Relaxed surfaces of La4IrSi3Cu2ClH (R3m)

Miller indices refer to the conventional cell with roughly a = 4.2 Å, c = 48.4 Å. A slab's termination, or an adsorbate's site, needn't be the most stable one. Unless it was free, the lattice is the bulk crystal's, which may come from another functional.

A (0001) slab (1 Cl, 2 Cu, 1 H, 1 Ir, 4 La and 3 Si atoms), relaxed in PBEsol with the first 4 atoms held:
12
Lattice="4.1458 0 0 -2.0729 3.5904 0 0 0 29.9103" pbc="T T F"
La 0 0 11.942
Si 2.073 1.197 14.068
Ir 0 2.394 14.082
La 0 0 16.129
H 2.073 1.197 6.973
La 0 0 7.815
Si 0 2.394 9.723
Cu 2.073 1.197 9.804
Cu 2.073 1.197 18.249
Si 0 2.394 18.39
La 0 0 20.277
Cl 2.073 1.197 21.937

A (0001) slab (2 Cl, 4 Cu, 2 H, 2 Ir, 8 La and 6 Si atoms), relaxed in PBEsol with the first 8 atoms held:
24
Lattice="4.1458 0 0 0 7.1807 0 0 0 31.7975" pbc="T T F"
La 2.073 1.197 13.829
La 0 4.787 13.829
Ir 0 0 15.969
Si 0 2.394 15.955
Ir 2.073 3.59 15.969
Si 2.073 5.984 15.955
La 2.073 1.197 18.016
La 0 4.787 18.016
Cl 0 7.104 7.908
La 2.073 1.132 9.648
H 0 2.438 9.678
La 0 4.854 9.763
H 2.073 5.965 9.842
Cu 0 2.39 11.549
Cu 2.073 5.99 11.604
Si 2.073 3.578 11.731
Si 0 0.015 11.784
Cu 0 2.376 20.124
Si 2.073 3.58 20.279
Cu 2.073 5.992 20.254
Si 0 7.18 20.344
La 0 4.715 22.082
La 2.073 1.253 22.161
Cl 0 2.44 23.911
